Relaxed structures: amorphous Zn64Al31In5 oxide

A learned potential made each cell by melting and quenching, and DFT then relaxed it at 0 K.

A cell of the glass, with its volume free (Al14In2O53Zn29), relaxed in r2SCAN+rVV10:
98
Lattice="10.5832 0 0 0 10.5832 0 0 0 10.5832" pbc="T T T"
O 0.696 1.846 0.178
O 8.125 0.423 0.454
O 3.095 8.333 0.586
O 8.069 5.572 0.775
O 9.107 3.136 0.854
Zn 1.216 8.57 0.906
Zn 6.177 5.102 1.032
O 5.537 6.922 1.127
O 5.803 1.956 1.155
O 5.654 9.702 1.221
Zn 1.499 5.192 1.318
Zn 9.297 6.823 1.373
O 2.817 0.301 1.476
Al 6.749 0.517 1.545
O 8.487 8.549 1.492
Zn 3.862 1.876 1.599
Al 10.512 2.44 1.66
O 0.617 6.839 1.719
Zn 3.664 6.893 1.818
Zn 6.659 8.225 2.211
Zn 3.933 9.54 2.304
Zn 8.578 4.435 2.406
O 0.972 3.626 2.503
O 3.169 5.176 2.55
O 0.511 9.158 2.674
O 10.5 1.171 2.95
O 6.618 4.398 2.883
Zn 9.229 9.885 2.926
Zn 1.586 0.159 3.046
O 7.413 0.038 3.097
O 3.662 2.712 3.397
Zn 4.858 4.423 3.407
O 9.341 6.222 3.359
O 4.041 7.995 3.419
Al 2.353 3.923 3.542
Al 0.174 7.541 3.47
O 8.946 3.136 3.74
O 6.706 7.539 3.996
O 3.001 10.455 4.302
Al 9.892 1.912 4.465
Al 8.291 7.028 4.521
O 9.35 8.469 4.461
Zn 7.229 3.302 4.551
O 1.38 7.287 4.687
Al 5.1 7.338 4.654
Zn 4.138 1.311 4.897
Zn 7.107 0.214 4.983
O 4.793 5.638 4.975
O 6.043 1.851 5.059
Zn 2.674 8.697 5.098
O 2.444 4.231 5.312
O 9.014 0.718 5.445
O 0.335 2.431 5.767
O 8.149 6.264 6.065
O 4.529 8.247 6.056
Zn 9.237 9.545 6.148
Al 3.853 4.917 6.252
O 7.959 3.406 6.439
Al 1.137 3.789 6.465
Zn 0.739 6.917 6.488
O 7.119 9.462 6.511
O 0.016 5.136 6.677
O 4.382 1.006 6.863
Zn 6.061 2.376 7.032
Zn 9.28 2.006 7.105
Al 8.841 4.839 7.069
O 2.147 8.233 7.147
Zn 5.301 9.918 7.099
O 4.897 3.944 7.278
O 9.871 8.24 7.39
O 3.223 5.953 7.522
Al 3.83 7.662 7.63
In 7.663 7.622 7.674
O 2.041 3.232 7.883
Zn 3.015 1.555 8.067
Zn 0.827 9.117 8.157
O 5.526 7.012 8.302
Zn 6.014 5.098 8.415
O 9.611 3.574 8.542
O 7.918 5.574 8.459
O 9.567 0.817 8.595
O 4.272 9.192 8.711
O 1.765 0.123 8.805
O 6.689 2.199 8.913
Zn 3.321 4.601 9.011
Zn 0.763 3.401 9.43
O 7.534 8.636 9.485
Al 0.316 0.545 9.688
Zn 8.395 1.935 9.796
O 3.877 1.706 9.892
Zn 8.778 4.572 9.95
Al 5.425 2.502 10.066
O 5.169 4.288 10.11
O 1.812 4.819 10.135
In 5.524 8.239 10.099
Zn 3.261 10.302 10.123
O 10.46 9.47 10.276
Al 8.671 9.421 10.535

A cell of the glass, with its volume free (Al14In2O53Zn29), relaxed in r2SCAN+rVV10:
98
Lattice="10.6051 0 0 0 10.6051 0 0 0 10.6051" pbc="T T T"
O 2.825 5.182 0.029
O 1.477 2.557 0.35
Zn 1.917 9.218 0.274
O 6.325 9.18 0.308
O 9.272 10.36 0.329
Zn 7.34 0.24 0.495
Zn 10.315 1.602 0.53
Zn 6.949 4.757 0.698
O 0.231 5.122 0.91
O 0.55 8.006 1.008
Al 2.65 1.448 1.103
O 8.615 7.668 1.182
O 6.455 1.727 1.421
Al 9.71 9.006 1.369
O 1.623 0.069 1.562
Zn 3.527 4.628 1.765
O 3.672 2.495 2.042
Zn 9.641 4.043 2.077
O 5.419 4.388 2.134
Zn 5.868 8.905 2.157
O 9.79 2.103 2.338
O 8.011 4.982 2.333
Zn 1.269 6.769 2.278
Al 5.391 2.639 2.426
O 4.353 9.917 2.782
Zn 8.477 6.819 2.886
O 9.89 9.769 2.918
Zn 8.451 0.606 2.985
O 2.478 5.599 3.042
Al 0.981 10.174 3.148
O 6.576 7.334 3.257
O 6.991 10.076 3.356
Zn 6.257 5.446 3.471
O 1.592 8.577 3.693
Zn 3.425 8.872 4.035
O 1.121 1.003 4.123
Zn 5.134 0.458 4.202
O 5.642 2.408 4.19
O 10.488 3.972 4.192
O 9.913 6.603 4.163
Al 10.361 2.178 4.257
Zn 1.793 4.601 4.517
O 8.72 1.575 4.626
In 6.672 8.666 4.899
O 7.81 4.713 5.121
Al 9.529 5.159 5.114
Zn 0.687 7.619 5.121
Zn 7.307 2.77 5.213
O 2.697 3.045 5.183
Zn 4.418 3.639 5.169
O 3.337 0.139 5.412
O 5.216 5.346 5.36
O 4.604 8.146 5.405
Al 2.073 1.436 5.694
O 5.894 10.305 5.937
O 1.85 5.94 6.035
O 0.172 2.02 6.108
Al 6.759 5.702 6.161
O 7.484 7.31 6.219
Zn 3.689 6.706 6.422
Zn 9.135 0.991 6.486
Al 4.202 9.612 6.529
O 0.088 8.345 6.756
O 9.904 5.359 6.854
O 7.516 2.142 7.019
O 2.877 8.551 7.15
Zn 8.86 8.176 7.313
O 2.242 1.557 7.476
Al 0.936 5.57 7.522
Zn 6.615 0.316 7.624
O 8.557 10.096 7.562
O 6.814 5.113 7.772
Al 1.358 8.487 7.931
Zn 0.633 2.466 7.999
O 4.682 10.157 8.175
O 4.118 5.974 8.269
Zn 8.66 5.454 8.409
Zn 2.925 0.41 8.701
O 1.016 4.253 8.684
O 1.422 6.846 8.716
In 7.796 2.776 8.968
Al 5.538 5.192 8.993
Zn 9.82 10.445 9.005
O 8.877 7.28 9.102
O 1.113 9.789 9.106
O 9.808 1.823 9.2
O 6.799 1.012 9.42
Al 3.038 6.568 9.551
O 5.714 3.591 9.697
Zn 4.723 9.36 9.915
O 8.52 4.377 10.032
Zn 5.228 1.857 10.284
O 6.038 6.213 10.322
Zn 7.297 7.623 10.292
O 3.36 8.086 10.348
Al 1.342 4.23 10.425
O 3.689 0.707 10.467
Zn 9.955 6.578 10.6

A cell of the glass, with its volume free (Al14In2O53Zn29), relaxed in r2SCAN+rVV10:
98
Lattice="10.5928 0 0 0 10.5928 0 0 0 10.5928" pbc="T T T"
Zn 2.945 0.426 0.064
O 9.625 3.424 0.104
O 0.336 6.633 0.099
O 6.178 6.61 0.054
O 1.436 1.887 0.298
O 1.757 9.517 0.452
O 8.727 8.463 0.706
O 3.337 7.146 0.832
Al 8.248 10.163 0.819
O 5.369 1.87 0.886
O 9.686 0.602 1.021
Al 4.904 6.454 1.2
Al 5.969 3.456 1.323
Zn 7.409 7.222 1.571
O 1.173 4.478 1.682
O 4.819 4.755 1.657
Zn 0.526 10.215 1.849
Zn 10.299 7.388 1.866
Zn 9.741 4.535 1.999
O 3.562 0.131 2.06
Zn 1.194 2.571 2.225
In 3.03 8.703 2.171
O 7.328 0.005 2.262
Zn 5.509 0.573 2.414
Zn 3.023 4.64 2.395
O 8.898 6.182 2.413
O 5.61 7.536 2.422
O 6.95 3.126 2.759
O 0.934 8.516 2.786
Zn 8.412 1.581 2.867
O 9.857 2.948 3.07
O 1.24 0.777 3.239
O 2.986 2.824 3.179
Al 3.06 1.066 3.561
O 2.756 6.098 3.624
O 4.764 0.741 4.235
O 7.065 5.725 4.249
O 3.565 8.845 4.208
O 9.377 0.603 4.289
Al 6.665 3.982 4.282
Zn 5.949 7.288 4.297
O 9.058 8.148 4.273
Al 8.726 6.422 4.547
Zn 0.267 8.686 4.613
Al 9.616 3.478 4.743
O 10.088 5.189 4.684
Al 3.114 7.267 4.838
Zn 8.142 9.879 4.785
Al 0.458 0.995 4.89
Zn 1.365 5.369 4.893
O 5.174 3.74 5.129
O 6.392 9.046 5.116
Al 4.806 9.82 5.086
Zn 3.358 3.075 5.182
O 2.408 1.344 5.289
O 7.99 3.499 5.341
O 1.481 7.357 5.533
O 0.077 2.54 5.767
O 4.548 6.973 5.799
O 0.6 10.116 6.015
O 2.713 4.668 6.144
Zn 4.808 5.147 6.334
O 8.423 6.613 6.362
O 4.086 9.758 6.717
Zn 2.28 0.16 6.8
Zn 7.548 8.318 6.834
Zn 7.879 4.816 6.881
O 8.234 10.177 6.995
Zn 1 7.703 7.241
Zn 10.375 2.9 7.638
Zn 4.465 7.977 7.577
Zn 10.034 10.147 7.71
O 6.067 5.127 7.858
Zn 2.586 5.118 8.012
Zn 4.497 0.433 8.099
Zn 7.865 1.206 8.135
O 8.457 3.312 8.097
O 2.733 7.15 8.211
O 6.255 7.888 8.187
O 2.631 0.985 8.472
O 5.899 1.717 8.517
O 0.962 4.114 8.632
O 0.051 8.486 8.598
O 10.068 1.239 8.741
Zn 5.45 3.578 8.93
Al 6.638 6.403 9.001
O 3.657 4.086 9.245
Zn 2.361 2.699 9.254
O 8.347 5.865 9.262
Al 8.355 4.114 9.67
Zn 9.406 7.428 9.699
O 4.618 10.287 9.938
O 7.522 0.294 10.015
In 1.912 7.8 10.002
Al 5.891 0.869 10.142
Al 10.317 1.742 10.414
O 6.822 3.817 10.421
Zn 0.772 4.73 10.432

A cell of the glass, with its volume free (Al13In3O52Zn28), relaxed in r2SCAN+rVV10:
96
Lattice="10.4999 0 0 0 10.4999 0 0 0 10.4999" pbc="T T T"
O 2.648 2.901 0.037
O 9.92 6.509 0.029
O 0.517 0.583 0.325
Zn 1.405 4.448 0.271
O 7.466 5.932 0.426
O 3.122 10.109 0.6
Zn 1.344 9.173 0.833
Zn 2.282 1.266 0.939
Zn 9.675 1.83 0.86
O 10.155 3.649 0.971
Al 8.647 7.314 1.032
O 7.28 8.483 1.017
Zn 4.512 3.382 1.09
O 9.868 8.739 1.428
O 8.237 0.729 1.58
O 4.773 8.223 1.641
O 4.686 5.114 1.859
O 1.873 5.429 1.895
Zn 3.501 6.702 1.883
Zn 6.621 5.295 2.028
Zn 0.482 6.8 2.016
O 5.057 1.851 2.108
O 1.992 8.095 2.353
Zn 6.91 1.916 2.539
Zn 3.598 9.606 2.485
Al 8.991 9.844 2.528
Zn 9.35 4.405 2.614
O 9.131 6.407 2.553
Al 6.273 8.346 2.66
O 2.414 0.699 2.873
O 7.523 3.801 2.97
O 6.336 6.7 3.418
Zn 1.845 4.269 3.483
O 7.817 8.937 3.499
O 10.034 0.332 3.575
Zn 3.857 1.886 3.591
Zn 4.732 5.328 3.913
O 5.154 9.295 4.003
Al 1.185 0.488 4.109
O 3.491 3.771 4.141
O 0.08 4.246 4.068
Zn 8.124 6.986 4.239
O 3.603 6.934 4.349
Zn 1.863 7.734 4.287
O 7.161 1.598 4.492
Zn 8.863 0.869 5.116
O 0.263 7.014 5.055
O 1.571 9.559 5.137
Zn 5.97 0.236 5.156
O 1.609 1.788 5.168
In 7.492 3.624 5.208
Al 4.532 8.131 5.213
O 4.344 1.317 5.418
Al 10.267 5.36 5.401
O 8.505 5.472 5.472
O 5.568 4.531 5.65
Zn 10.433 8.694 5.933
Zn 4.087 3.172 5.951
O 8.838 9.737 6.066
O 9.092 2.504 6.265
O 5.764 7.362 6.256
In 2.794 0.4 6.547
Zn 0.555 2.663 6.483
O 0.783 4.656 6.654
O 3.886 8.992 6.684
Al 5.248 5.781 6.882
O 6.307 10.179 7.051
O 3.501 6.116 7.19
O 6.498 2.366 7.608
O 3.108 3.492 7.614
Al 2.208 4.995 7.622
Al 5.74 8.585 7.594
O 1.166 1.153 7.7
Al 8.45 9.286 7.703
O 10.07 8.454 7.908
Zn 8.496 1.968 8.028
Al 5.699 0.895 8.201
Zn 3.101 7.793 8.246
O 3.947 1.056 8.268
O 6.177 5.304 8.272
O 7.323 8.163 8.363
O 8.773 0.176 8.838
Al 6.499 3.679 8.826
In 0.438 10.228 8.911
Al 3.577 2.592 9.043
Zn 0.43 7.091 9.034
O 4.872 7.96 9.044
O 1.602 5.516 9.162
O 8.156 3.378 9.373
O 1.737 8.558 9.377
Zn 6.472 6.834 9.569
O 5.106 3.177 9.738
O 5.988 0.177 9.754
Zn 9.013 4.802 10.246
Zn 4.727 9.367 10.438
Zn 7.622 10.15 10.488

A cell of the glass, with its volume free (Al14In2O52Zn28), relaxed in r2SCAN+rVV10:
96
Lattice="10.4973 0 0 0 10.4973 0 0 0 10.4973" pbc="T T T"
O 0.189 4.161 0.016
O 3.176 4.388 0.239
O 8.008 6.015 0.337
Zn 1.296 7.382 0.3
O 5.738 3.709 0.437
O 8.32 2.645 0.519
O 7.462 9.344 0.493
O 3.543 1.392 0.782
O 0.006 8.765 0.761
Al 4.795 0.223 0.963
Al 1.619 4.46 1.046
O 4.402 9.029 1.014
O 4.882 6.497 1.144
Zn 9.305 1.179 1.306
Al 4.606 4.783 1.327
In 8.899 4.547 1.388
O 0.773 0.692 1.473
O 1.412 6.07 1.665
Zn 6.584 2.477 1.768
Zn 2.319 1.611 2.198
Al 7.303 9.782 2.193
O 6.029 0.63 2.313
O 1.653 3.406 2.421
Zn 4.916 7.884 2.555
O 8.821 10.462 2.702
Zn 0.213 9.768 2.828
O 7.526 3.67 3.003
O 4.63 4.163 2.97
Zn 2.118 6.853 3.215
O 6.684 8.472 3.195
O 9.526 5.401 3.294
O 3.481 1.084 3.685
Zn 0.712 4.137 3.872
O 0.829 8.221 3.892
O 3.652 7.71 4.01
Zn 5.259 0.844 4.258
Al 8.619 4.2 4.285
O 0.781 0.473 4.397
Zn 3.339 3.972 4.378
Zn 9.832 7.041 4.416
Zn 5.996 4.084 4.455
O 1.947 5.401 4.649
O 9.9 3.173 4.779
Al 6.944 8.587 4.947
Al 2.316 1.056 4.976
Zn 2.324 8.785 5.198
O 8.684 8.417 5.269
O 6.475 10.238 5.298
Zn 9.921 10.006 5.367
O 6.054 2.27 5.605
O 2.383 2.73 5.606
O 7.615 4.67 5.599
Zn 4.33 6.715 5.6
O 4.591 4.786 5.734
O 6.016 7.513 5.932
O 10.292 6.259 6.216
O 2.837 10.388 6.169
Al 7.1 1 6.337
O 8.883 0.96 6.295
Al 1.502 5.976 6.254
Zn 10.084 2.466 6.486
O 2.533 7.35 6.616
Zn 5.267 3.48 7.021
O 0.179 9.334 7.148
Zn 9.254 7.676 7.197
Al 2.314 3.138 7.316
Al 7.987 4.696 7.31
O 1.839 4.844 7.633
Zn 1.687 0.196 7.664
O 1.016 2.071 7.85
Zn 6.241 7.374 7.817
O 9.435 3.81 7.899
O 7.938 6.291 7.996
Zn 9.217 10.448 8.036
O 7.078 0.733 8.084
O 3.804 3.014 8.199
O 6.767 3.78 8.249
Zn 1.702 8.171 8.261
O 8.135 8.895 8.537
Zn 10.476 5.265 8.655
Zn 3.315 5.439 8.938
O 5.094 6.154 8.993
O 0.075 7.073 9.123
O 5.482 8.678 9.072
O 1.901 9.848 9.349
Al 6.715 9.897 9.345
Zn 7.007 2.241 9.427
Zn 10.171 2.593 9.387
O 9.855 0.713 9.739
Zn 6.597 5.229 9.73
O 2.847 7.248 9.68
Zn 4.15 2.613 10.012
O 5.862 0.812 10.187
Al 4.531 7.665 10.214
In 8.816 7.841 10.237
Al 0.679 10.243 10.487

A cell of the glass, with its volume free (Al14In2O53Zn29), relaxed in r2SCAN+rVV10:
98
Lattice="10.6437 0 0 0 10.6437 0 0 0 10.6437" pbc="T T T"
Zn 4.438 6.22 0.139
Zn 9.934 7.988 0.1
Zn 2.196 8.516 0.095
Zn 7.023 2.643 0.225
Zn 5.507 8.998 0.267
O 3.381 4.568 0.406
O 9.396 9.934 0.373
Al 0.047 0.53 0.56
Zn 3.444 0.496 0.736
Al 8.875 4.879 0.843
O 8.742 6.622 0.757
O 1.631 10.397 0.849
O 6.042 6.37 1.142
O 3.732 7.852 1.109
O 10.498 4.589 1.417
O 0.808 7.815 1.351
Al 7.403 7.41 1.497
O 6.887 9.096 1.584
O 6.718 1.512 1.765
Zn 8.112 0.078 1.853
O 9.902 1.322 1.948
O 7.672 4.093 1.886
Al 3.111 4.089 2.064
Zn 0.486 6.158 2.334
Zn 0.046 3.064 2.518
Zn 1.302 9.308 2.507
O 3.987 1.023 2.551
O 2.002 2.861 2.663
O 4.746 3.71 2.718
Al 3.366 7.234 2.708
O 2.569 5.607 2.834
Al 5.432 2.009 2.868
In 6.206 5.353 2.956
O 7.626 7.144 3.247
Al 2.571 1.435 3.547
Zn 7.987 3.031 3.5
O 1.327 0.185 3.726
Zn 6.86 8.918 3.66
O 4.722 6.761 3.793
O 2.518 8.343 3.756
O 8.476 10.131 3.84
Zn 10.03 0.848 3.949
O 10.332 6.605 3.96
O 9.704 2.782 4.314
O 6.305 2.2 4.423
O 7.559 4.948 4.531
O 5.404 9.76 4.469
Zn 3.458 5.356 4.661
Al 8.693 6.472 4.663
O 3.086 1.836 5.177
Zn 1.264 9.363 5.207
In 4.202 8.283 5.29
Zn 6.034 0.537 5.594
Zn 0.7 6.464 5.647
Al 8.705 9.673 5.585
Zn 6.375 3.928 5.678
O 8.366 7.943 5.716
O 10.244 10.631 5.747
O 4.624 4.595 5.967
O 2.626 6.425 6.036
Zn 9.322 3.655 6.094
O 9.629 5.541 6.179
O 2.915 9.627 6.274
O 0.416 8.203 6.446
Al 3.095 0.662 6.483
O 7.602 10.632 6.585
Zn 3.954 2.987 6.658
O 7.505 3.349 7.06
O 5.118 8.376 7.141
O 4.679 1.164 7.163
Al 0.001 0.725 7.294
Zn 8.84 6.844 7.446
O 1.722 1.063 7.49
O 9.828 2.259 7.495
Zn 7.806 1.569 7.632
Zn 3.539 5.681 7.557
O 7.074 6.192 7.779
Al 0.343 8.573 8.13
Zn 3.603 8.903 8.214
O 3.142 3.804 8.288
Al 6.016 7.439 8.316
O 10.079 10.113 8.378
Zn 7.105 4.518 8.603
O 4.53 6.594 8.935
O 9.927 7.438 8.905
O 1.904 8.515 8.905
Zn 5.276 0.824 9.052
Zn 2.053 2.064 9.084
Zn 9.823 2.912 9.301
Zn 8.219 9.893 9.339
O 7.196 1.037 9.422
O 6.817 8.511 9.469
O 5.809 3.669 9.728
Al 4.098 3.596 9.783
O 4.253 9.982 9.891
O 8.519 4.003 9.983
O 0.465 1.842 10.109
O 3.727 1.905 10.073
